Relaxed crystal structures

Rb4Th3O8 (R-3m), relaxed in PBE:
{"group": "R-3m", "cell": {"a": 7.533, "c": 19.718}, "sites": [["Th", "9d", 0.5, 0, 0.5], ["Rb", "3b", 0, 0, 0.5], ["Rb", "9e", 0.5, 0, 0], ["O", "6c", 0, 0, 0.2298], ["O", "18h", 0.5227, 0.4773, 0.2212]]}

Rb4Th3O8 (R-3m), relaxed in PBE:
{"group": "R-3m", "cell": {"a": 7.441, "c": 19.663}, "sites": [["Th", "9d", 0.5, 0, 0.5], ["Rb", "3a", 0, 0, 0], ["Rb", "9e", 0.5, 0, 0], ["O", "6c", 0, 0, 0.2297], ["O", "18h", 0.5258, 0.4742, 0.2255]]}

Th2O(AsO4)2 (C2/m), relaxed in PBE:
{"group": "C2/m", "cell": {"a": 9.528, "b": 7.416, "c": 7.027, "beta": 108.06}, "sites": [["Th", "4i", 0.2345, 0, 0.1349], ["As", "4i", 0.326, 0, 0.7094], ["O", "2a", 0, 0, 0], ["O", "8j", 0.2748, 0.1745, 0.837], ["O", "4i", 0.23, 0, 0.4635], ["O", "4i", 0.5104, 0, 0.749]]}

K2ThO3 (C2/c), relaxed in PBE:
{"group": "C2/c", "cell": {"a": 7.102, "b": 10.822, "c": 6.35, "beta": 114.95}, "sites": [["Th", "4e", 0, 0.0914, 0.25], ["K", "4e", 0, 0.426, 0.25], ["K", "4e", 0, 0.7372, 0.25], ["O", "4d", 0.25, 0.25, 0.5], ["O", "8f", 0.3231, 0.5631, 0.4809]]}
